Relaxed crystal structures

La2PtCu3 (Imm2), relaxed in r2SCAN:
{"group": "Imm2", "cell": {"a": 4.265, "b": 7.795, "c": 7.612}, "sites": [["La", "4d", 0, 0.2527, 0], ["Pt", "2a", 0, 0, 0.3406], ["Cu", "2a", 0, 0, 0.6783], ["Cu", "2b", 0, 0.5, 0.3353], ["Cu", "2b", 0, 0.5, 0.6553]]}

La2PtCu3 (Imm2), relaxed in PBEsol:
{"group": "Imm2", "cell": {"a": 4.267, "b": 7.6, "c": 7.512}, "sites": [["La", "4d", 0, 0.2519, 0], ["Pt", "2a", 0, 0, 0.3389], ["Cu", "2a", 0, 0, 0.6779], ["Cu", "2b", 0, 0.5, 0.3333], ["Cu", "2b", 0, 0.5, 0.6553]]}

La2CuAu2 (Immm), relaxed in r2SCAN:
{"group": "Immm", "cell": {"a": 4.11, "b": 6.773, "c": 8.783}, "sites": [["La", "4j", 0.5, 0, 0.287], ["Au", "4h", 0, 0.2274, 0.5], ["Cu", "2a", 0, 0, 0]]}

La4Cu2F (I4/mmm), relaxed in r2SCAN:
{"group": "I4/mmm", "cell": {"a": 5.08, "c": 14.304}, "sites": [["La", "4c", 0, 0.5, 0], ["La", "4e", 0, 0, 0.1995], ["Cu", "4e", 0, 0, 0.3904], ["F", "2a", 0, 0, 0]]}

La2PdCu (Amm2), relaxed in r2SCAN:
{"group": "Amm2", "cell": {"a": 4.638, "b": 3.982, "c": 11.05}, "sites": [["La", "2a", 0, 0, 0], ["La", "2b", 0.5, 0, 0.2704], ["Pd", "2a", 0, 0, 0.7096], ["Cu", "2b", 0.5, 0, 0.56]]}

La2CuAg (Amm2), relaxed in r2SCAN:
{"group": "Amm2", "cell": {"a": 4.75, "b": 4.084, "c": 11.14}, "sites": [["La", "2a", 0, 0, 0], ["La", "2b", 0.5, 0, 0.2826], ["Ag", "2a", 0, 0, 0.7096], ["Cu", "2b", 0.5, 0, 0.5723]]}
